Relaxed structures: amorphous Ta59Ba32Nb9 oxide

A learned potential made each cell by melting and quenching, and DFT then relaxed it at 0 K.

A cell of the glass, with its volume free (Ba10Nb3O65Ta19), relaxed in r2SCAN+rVV10:
97
Lattice="11.5014 0 0 0 11.5014 0 0 0 11.5014" pbc="T T T"
O 0.936 7.098 0.004
Ta 4.727 7.157 0.053
O 11.176 9.798 0.058
O 5.304 9.168 0.155
O 4.735 0.509 0.595
O 9.294 2.158 0.646
Ta 1.353 8.774 0.685
O 6.683 3.095 0.789
Ba 4.146 3.084 1.11
Ta 8.322 3.876 1.066
O 3.827 5.794 1.138
Ta 4.026 10.445 1.161
Ta 6.997 9.18 1.498
O 7.664 5.622 1.633
O 3.14 8.266 1.603
O 7.764 10.811 1.745
Ba 10.286 0.038 1.795
O 5.701 7.433 1.884
O 0.499 8.796 2.292
O 1.849 2.307 2.537
O 8.109 8.034 2.52
O 2.768 11 2.468
O 9.401 3.923 2.62
Ba 0.457 4.382 2.651
O 5.368 9.914 2.656
Ta 3.737 6.803 2.886
Ta 6.987 6.488 3.233
O 4.254 1.749 3.49
O 2.28 6.002 3.631
Ta 2.334 0.951 3.67
O 5.189 5.75 3.673
O 0.515 0.095 3.775
O 7.133 2.594 4.011
O 9.923 1.868 4.141
O 7.892 5.265 4.329
O 3.834 8.19 4.283
Ta 5.712 1.577 4.634
Ta 8.861 3.523 4.586
O 6.569 7.977 4.592
Ta 4.932 9.798 4.635
O 6.308 11.327 4.745
Ba 1.193 8.909 4.817
O 3.505 10.908 4.879
O 10.599 4.31 5.023
Ta 10.887 0.663 5.304
O 2.095 1.697 5.404
O 9.52 11.108 5.717
O 10.914 7.814 6.306
O 0.809 11.061 6.256
O 5.303 2.038 6.367
O 8.625 3.123 6.38
Ba 3.494 5.729 6.383
O 5.37 9.435 6.431
Ta 6.864 7.976 6.506
O 8.336 6.805 6.588
O 11.286 1.934 6.735
O 1.004 4.892 6.807
Nb 10.992 4.019 6.939
Ta 1.707 0.95 7.244
Ba 7.767 0.67 7.392
O 5.704 6.922 7.433
O 7.93 9.295 7.408
O 3.507 0.571 7.728
O 9.857 5.247 7.736
Nb 9.952 7.29 7.692
O 2.353 7.656 7.682
O 4.726 4.135 7.888
O 2.172 2.734 7.961
Ta 4.366 2.392 8.29
Ba 7.221 4.929 8.572
O 10.229 9.128 8.724
O 0.937 0.077 8.769
Ba 4.062 9.731 8.802
O 11.369 3.351 8.959
O 11.309 6.772 9.041
O 5.919 1.873 9.07
O 8.454 7.386 9.231
O 8.883 2.216 9.333
Ta 1.613 7.27 9.319
O 6.559 10.279 9.339
Ta 8.155 9.328 9.393
O 2.182 5.338 9.525
Nb 1.707 3.598 9.748
O 1.152 9.109 9.703
Ta 11.177 10.511 9.774
O 9.173 10.937 9.796
O 3.422 2.747 10.087
O 3.372 7.619 10.31
Ta 10.258 2.57 10.447
O 5.93 6.245 10.617
O 11.048 0.854 10.687
O 9.314 4.446 11.029
Ba 7.122 0.808 11.086
O 0.736 3.409 11.329
O 7.93 8.879 11.337
Ba 9.76 7.006 11.494
O 2.589 10.195 11.46

A cell of the glass, with its volume free (Ba11Nb3O66Ta19), relaxed in r2SCAN+rVV10:
99
Lattice="11.7321 0 0 0 11.7321 0 0 0 11.7321" pbc="T T T"
O 9.714 4.448 0.079
O 8.335 10.663 0.393
O 8.149 6.326 0.549
O 6.366 0.598 0.693
Ba 0.817 1.063 0.828
O 3.477 1.286 0.765
Ta 1.564 7.456 0.813
O 0.787 3.735 0.953
Ta 8.025 4.192 1.007
O 5.54 6.729 1.028
Ta 8.541 0.814 1.091
Ta 6.465 10.458 1.065
O 10.176 0.59 1.818
O 8.202 2.544 1.902
O 3.401 7.916 1.872
O 0.528 8.497 1.855
O 7.18 8.872 1.998
O 2.036 5.981 2.165
Ta 7.199 6.981 2.229
O 4.983 10.664 2.297
Ta 3.998 0.582 2.361
Nb 0.829 4.561 2.523
O 10.787 5.382 2.502
O 7.287 5.003 2.587
Ba 9.981 9.73 2.574
O 7.669 11.502 2.687
O 2.383 0.024 2.962
Ta 4.045 6.467 3.125
O 8.831 7.164 3.209
O 4.125 4.617 3.376
O 4.555 1.946 3.559
O 1.69 3.245 3.561
O 5.828 7.011 3.654
Ba 1.996 9.262 3.963
Ta 10.49 6.478 4.121
O 0.578 5.784 4.536
O 10.995 8.189 4.5
Ta 3.389 3.193 4.629
O 3.191 6.966 4.631
Ta 7.368 11.312 4.582
O 0.176 11.111 4.847
O 5.868 10.416 5.091
Ba 7.32 3.76 5.166
O 8.684 10.178 5.181
O 7.202 1.148 5.507
O 2.694 1.642 5.496
O 9.731 2.778 5.52
O 9.63 5.549 5.471
O 2.652 4.602 5.772
Ta 1.43 0.211 5.877
O 2.809 10.738 5.957
O 4.758 3.278 6.065
Ta 1.542 6.31 6.23
Ba 6.678 8.081 6.169
O 1.471 8.143 6.36
Ba 4.975 0.52 6.857
O 0.532 1.903 6.853
O 5.379 5.867 6.947
Ba 10.616 9.633 6.858
Nb 10.455 2.438 7.092
O 0.001 5.974 7.238
O 9.173 7.548 7.184
Ta 4.077 4.656 7.403
O 8.097 4.911 7.503
Ta 9.696 5.824 7.482
O 1.011 11.458 7.732
O 2.668 6.01 7.832
O 9.509 1.033 7.939
O 5.104 9.647 7.899
O 2.585 3.086 8.167
O 10.543 3.926 8.165
Ba 2.431 9.317 8.505
Ta 1.772 1.463 8.592
O 6.941 1.713 8.669
O 7.356 8.299 8.984
O 3.286 0.491 9.068
O 4.723 4.224 9.077
Ta 8.234 0.618 9.344
O 9.295 10.605 9.291
O 11.583 8.894 9.351
Nb 6.015 9.352 9.449
Ba 6.726 5.666 9.504
O 9.753 6.176 9.582
O 6.746 11.108 9.72
Ba 1.141 4.685 9.752
O 4.834 7.678 9.842
O 0.849 1.974 10.067
Ta 10.398 9.659 10.505
Ba 5.029 2.049 10.556
O 8.772 1.42 10.976
Ta 9.975 6.327 11.387
O 2.508 8.666 11.39
O 6.746 3.894 11.517
O 3.057 6.183 11.461
O 5.446 9.458 11.507
O 11.391 10.741 11.536
O 0.168 6.451 11.609
Ta 4.239 7.597 11.626
O 9.802 8.232 11.694

A cell of the glass, with its volume free (Ba10Nb3O65Ta19), relaxed in r2SCAN+rVV10:
97
Lattice="11.6751 0 0 0 11.6751 0 0 0 11.6751" pbc="T T T"
Ta 9.981 10.612 0.004
Ta 1.666 5.311 0.065
O 2.11 1.622 0.279
O 8.497 6.528 0.257
O 11.074 9.085 0.273
O 8.456 9.213 0.321
Ta 5.332 10.207 0.529
O 3.254 4.228 0.608
O 0.315 6.617 0.661
Ba 6.275 2.382 0.762
Ta 4.57 5.687 0.916
O 10.933 2.078 1.277
O 3.793 10.01 1.402
O 6.178 6.676 1.556
Nb 7.808 7.959 1.627
O 9.54 11.497 1.62
O 6.585 11.582 1.603
Ba 10.156 4.599 1.823
O 6.395 9.195 2.032
O 1.25 4.832 2.08
O 3.357 6.578 2.282
O 5.16 4.45 2.374
Ba 2.807 2.524 2.668
O 7.797 4.01 2.781
O 8.807 9.203 2.856
Nb 7.819 10.877 2.86
O 0.861 0.833 3.006
Ta 10.538 1.1 3.011
O 8.314 6.647 3.007
Ta 6.667 5.404 3.213
Ta 2.034 5.858 3.471
O 8.589 0.762 3.588
O 10.393 2.706 3.799
Ba 4.304 9.39 3.861
O 5.775 7.145 4.137
O 1.115 7.302 4.198
O 3.1 0.285 4.297
O 7.016 10.482 4.52
O 10.924 11.407 4.457
O 3.541 5.267 4.566
O 5.679 1.632 4.748
O 1.243 4.499 4.686
Ta 1.16 11.5 4.655
O 1.628 9.71 4.93
O 6.317 4.86 4.994
Ba 8.096 2.769 5.226
Ba 9.244 8.12 5.212
O 3.203 2.734 5.483
Ta 4.959 6.318 5.637
Ta 4.262 1.087 5.685
O 3.646 7.696 5.82
Ta 1.489 7.99 6.058
O 4.922 10.926 6.081
O 1.283 0.868 6.203
Ta 2.486 4.338 6.187
Ta 6.847 10.85 6.498
O 8.923 5.883 6.622
O 11.441 8.094 6.621
O 7.863 0.647 6.74
O 1.665 6.191 6.738
O 7.821 9.351 6.927
O 4.035 5.089 7.036
O 6.16 6.782 7.034
O 10.404 2.278 7.068
O 1.358 3.404 7.482
O 7.091 3.727 7.492
O 2.231 9.153 7.547
O 4.403 1.419 7.601
Ta 0.321 1.771 7.689
Nb 7.504 5.442 7.72
Ba 11.137 5.52 8.042
O 0.325 11.473 8.299
O 6.199 10.989 8.48
Ta 1.712 10.381 8.847
Ba 4.086 7.2 8.997
Ba 8.597 1.911 9.054
Ta 5.058 0.595 9.222
O 8.8 4.904 9.216
O 3.149 11.42 9.251
O 6.786 6.324 9.417
Ba 7.818 8.854 9.445
O 11.64 2.085 9.533
O 10.41 7.572 9.643
O 6.12 1.978 9.771
O 1.209 6.233 10.021
O 1.423 9.092 10.177
O 9.031 11.12 10.194
Ta 7.707 5.241 10.819
Ta 0.131 7.772 10.774
O 5.52 8.912 10.89
O 4.99 0.082 11.127
O 11.526 0.004 11.286
O 0.548 3.887 11.301
O 3.363 6.491 11.337
Ta 0.426 1.851 11.445
O 5.87 4.858 11.354
O 8.331 3.603 11.478

A cell of the glass, with its volume free (Ba10Nb3O65Ta19), relaxed in r2SCAN+rVV10:
97
Lattice="11.6109 0 0 0 11.6109 0 0 0 11.6109" pbc="T T T"
O 8.185 1.591 0.08
O 8.103 10.414 0.219
Ta 6.763 8.819 0.339
O 1.092 1.118 0.411
O 8.287 4.363 0.416
Ba 3.586 11.354 0.59
O 10.709 8.259 0.714
O 5.049 9.333 0.688
O 5.649 3.399 1.02
O 10.909 3.393 0.972
O 3.19 2.528 1.084
O 10.271 0.159 1.163
Ta 1.389 3.119 1.231
Ta 6.741 1.947 1.442
O 1.896 7.689 1.727
O 7.371 8.444 2.043
O 0.758 10.108 1.964
Ta 0.306 0.317 2.065
O 1.887 4.719 2.089
Ba 6.525 5.681 2.145
Ta 0.071 8.262 2.336
O 5.895 0.643 2.352
O 11.544 6.451 2.74
O 0.676 2.174 2.754
O 8.011 2.433 2.81
O 2.36 0.246 2.89
Ba 8.348 10.81 2.937
Ta 2.167 6.304 3.097
O 3.978 6.511 3.17
O 10.226 8.762 3.562
Ba 10.628 4.244 3.66
O 10.93 0.125 3.793
O 5.935 3.627 4.085
O 8.123 6.33 4.076
O 1.348 8.045 4.269
Ta 3.203 0.419 4.516
Ta 7.474 2.494 4.743
Ta 8.991 7.78 4.703
O 4.362 10.688 4.714
O 1.598 5.489 4.798
O 7.692 9.126 4.77
Ba 5.22 8.22 4.892
O 3.79 2.159 4.974
O 7.797 0.718 5.119
O 8.879 3.448 5.323
Ta 11.585 0.718 5.472
O 10.588 6.545 5.463
O 11.569 2.501 5.553
Ta 4.86 3.6 5.735
O 1.783 0.036 5.752
O 4.819 5.553 5.849
Ta 0.879 7.052 5.81
O 6.362 2.788 6.459
O 2.651 7.183 6.708
O 8.927 8.044 6.653
O 10.46 0.209 6.788
Ba 8.211 10.572 7.044
O 0.143 8.25 7.059
O 3.785 3.839 7.342
O 5.222 9.458 7.261
Ta 3.706 5.769 7.537
Ba 9.901 2.913 7.639
Nb 9.983 6.719 7.566
O 8.767 5.426 7.667
O 0.017 5.613 7.713
Ba 2.086 9.784 7.81
O 5.986 0.403 8.587
O 4.93 6.557 8.591
O 0.731 3.034 8.665
O 2.373 5.564 8.949
Nb 5.438 10.171 8.907
O 1.106 0.19 9
O 9.915 7.553 9.276
O 8.386 0.279 9.421
Ta 0.677 4.899 9.495
O 8.191 2.943 9.573
O 5.623 3.065 9.658
Ba 7.044 5.406 9.65
Ta 6.886 1.579 9.849
O 6.744 9.255 9.829
O 3.843 10.031 9.765
Nb 1.087 1.664 9.942
O 10.368 4.396 9.951
O 1.305 8.834 10.113
O 3.019 1.903 10.175
O 10.465 10.074 10.255
O 10.59 1.546 10.438
Ta 11.256 8.225 10.503
O 0.381 6.414 10.629
O 1.293 3.777 11.011
Ta 9.462 11.454 10.954
Ta 4.299 3.101 11.112
O 4 4.853 11.052
Ba 3.446 7.385 11.05
O 5.725 1.155 11.344
Ta 9.559 3.29 11.26
O 6.414 7.04 11.487

A cell of the glass, with its volume free (Ba11Nb3O66Ta19), relaxed in r2SCAN+rVV10:
99
Lattice="11.4336 0 0 0 11.4336 0 0 0 11.4336" pbc="T T T"
Ta 4.798 3.917 0.119
O 2.845 4.6 0.318
Ta 2.313 6.37 0.915
Ta 10.152 11.229 0.86
O 6.154 7.047 1.017
O 3.143 8.067 0.986
O 8.522 1.386 1.101
Ta 7.097 0.019 1.242
O 5.322 0.868 1.158
O 1.095 2.716 1.208
Nb 3.388 0.332 1.312
O 1.485 11.409 1.334
O 0.615 6.727 1.419
Ta 5.016 8.529 1.532
O 10.844 9.539 1.491
O 5.477 4.16 1.758
O 9.111 7.063 1.803
O 6.389 9.79 1.94
O 3.876 10.204 2.189
O 9.235 3.648 2.346
O 8.762 10.559 2.317
O 10.584 1.046 2.487
O 2.96 5.904 2.647
O 3.026 1.59 2.709
Ta 1.033 1.623 2.825
Ta 9.331 8.618 2.777
O 7.083 1.008 3.023
Ta 8.78 2.047 3.088
Ba 1.458 9.179 3.064
Ba 7.082 5.864 3.177
O 4.789 7.662 3.194
Ba 11.164 5.252 3.276
O 10.727 8.105 3.89
Ba 5.008 2.643 4.005
O 0.811 2.987 3.989
O 7.97 8.294 4.009
O 7.559 3.357 4.237
O 1.233 0.137 4.263
Ta 3.547 6.451 4.429
Ba 6.101 9.944 4.783
O 4.764 5.202 4.912
O 9.466 1.87 4.964
O 1.826 6.133 5.043
O 3.92 8.085 5.483
O 10.027 4.755 5.59
O 5.064 0.668 5.688
O 1.291 9.128 5.795
Nb 8.451 3.829 5.876
Ta 1.12 11.043 6.128
O 10.652 11.102 6.127
O 7.839 11.215 6.147
O 3.821 2.886 6.339
O 7.353 5.152 6.384
Ba 1.053 3.579 6.517
Ba 10.57 7.552 6.459
Ta 9.175 0.813 6.671
O 1.973 1.227 6.711
O 3.101 10.522 6.667
Ta 3.924 1.129 7.031
Ta 2.855 8.579 6.998
O 8.256 2.527 7.291
O 3.223 6.47 7.462
Ba 5.133 4.717 7.703
O 10.772 1.922 7.902
O 0.184 5.661 7.999
O 1.403 8.047 8.15
O 0.81 10.84 8.224
O 3.927 8.959 8.535
O 7.308 9.763 8.499
O 4.924 11.308 8.539
O 9.317 0.031 8.592
O 4.489 2.192 8.665
Ta 1.813 6.095 8.689
O 9.921 8.436 8.772
O 6.061 7.583 8.94
Ta 11.246 0.673 9.211
O 2.358 4.319 9.218
Ta 5.593 9.596 9.292
Ta 8.918 9.72 9.573
O 1.391 1.696 9.767
Nb 4.913 1.131 10.189
Ba 8.762 2.993 10.288
O 7.938 5.525 10.306
Ba 1.785 9.467 10.345
O 5.165 5.444 10.502
O 1.752 6.792 10.472
O 10.758 10.355 10.45
O 11.367 4.177 10.638
Ta 6.7 6.868 10.553
O 6.314 11.245 10.598
O 6.071 2.72 10.693
O 8.047 8.267 10.659
Ta 1.502 3.268 10.821
Ba 10.275 6.675 10.843
O 3.55 11.294 10.836
O 10.584 1.257 10.999
O 5.188 8.915 11.013
O 3.593 2.316 11.305
O 8.517 10.693 11.347

A cell of the glass, with its volume free (Ba10Nb3O65Ta19), relaxed in r2SCAN+rVV10:
97
Lattice="11.549 0 0 0 11.549 0 0 0 11.549" pbc="T T T"
O 8.162 9.6 0.222
O 6.019 1.341 0.308
Ba 10.89 9.878 0.363
O 5.106 10.266 0.511
O 2.759 4.062 0.664
Ta 6.379 5.871 0.699
O 6.122 7.807 0.664
O 6.102 3.93 0.888
O 0.403 5.673 0.93
Ta 4.722 0.539 1.275
Ta 9.903 5.312 1.259
O 9.514 3.531 1.484
O 8.023 5.912 1.622
O 10.176 7.451 1.594
O 9.496 0.041 1.827
O 1.063 8.608 1.882
O 4.965 5.857 1.98
Ba 3.669 8.505 1.958
O 4.18 2.232 2.217
O 3.019 11.259 2.36
Nb 5.043 3.87 2.531
Ta 0.294 7.086 2.513
Ba 8.066 8.487 2.595
Ba 1.255 3.206 2.828
O 1.968 6.051 2.824
O 5.785 11.517 2.864
O 10.612 5.382 3.091
O 10.393 9.673 3.5
O 6.363 3.448 3.641
Ta 9.798 0.035 3.653
O 10.9 1.484 3.757
O 3.906 4.569 4.09
O 8.041 0.54 4.222
Ba 8.961 3.432 4.239
Ta 2.713 11.469 4.172
O 3.794 7.508 4.364
O 0.457 7.553 4.4
Ta 2.764 6.014 4.55
O 2.624 1.672 4.606
Ta 6.303 11.249 4.661
O 6.92 9.534 4.79
O 1.351 10.307 4.807
O 4.282 10.748 4.867
O 1.361 4.443 5.225
Ta 11.312 9.149 5.233
O 10.201 10.822 5.668
Ba 4.781 3.158 6.115
O 5.878 0.81 6.189
O 9.931 8.13 6.196
O 7.345 3.742 6.341
O 9.216 1.748 6.441
O 2.449 6.388 6.433
Ba 3.297 8.896 6.577
O 0.701 8.789 6.897
Ta 1.448 4.775 7.069
Ba 7.444 8.342 7.189
O 5.428 9.944 7.464
O 7.833 11.174 7.455
Ta 9.72 11.523 7.456
O 11.533 0.688 7.607
Ta 8.127 2.725 7.628
O 5.442 6.263 7.58
O 2.952 3.993 7.694
O 0.085 6.124 7.793
O 0.066 3.572 7.884
Ta 10.793 8.022 8.019
Ta 5.911 0.023 8.121
O 9.976 9.774 8.348
O 6.597 2.044 8.543
O 8.983 4.151 8.508
O 9.516 6.832 8.725
O 2.272 10.245 8.765
O 4.208 0.553 8.892
O 9.495 1.286 8.97
O 3.577 7.958 9.038
Ta 0.023 1.903 9.101
O 1.976 1.986 9.241
Ta 10.546 5.005 9.215
Nb 5.024 6.655 9.253
O 6.238 8.191 9.591
O 0.33 8.291 9.696
O 6.65 10.928 9.808
Ta 2.427 0.237 9.943
O 0.938 5.1 9.895
Ta 2.13 8.726 10.02
O 3.697 5.508 10.097
Ba 4.539 3.013 10.182
O 10.738 3.197 10.237
O 0.458 0.423 10.371
O 6.316 5.635 10.371
O 9.87 5.548 10.896
Ta 6.511 9.469 11.019
Nb 2.057 5.472 11.298
O 2.247 10.112 11.255
O 2.478 7.384 11.427
O 3.355 0.926 11.454
Ba 8.536 1.69 11.477
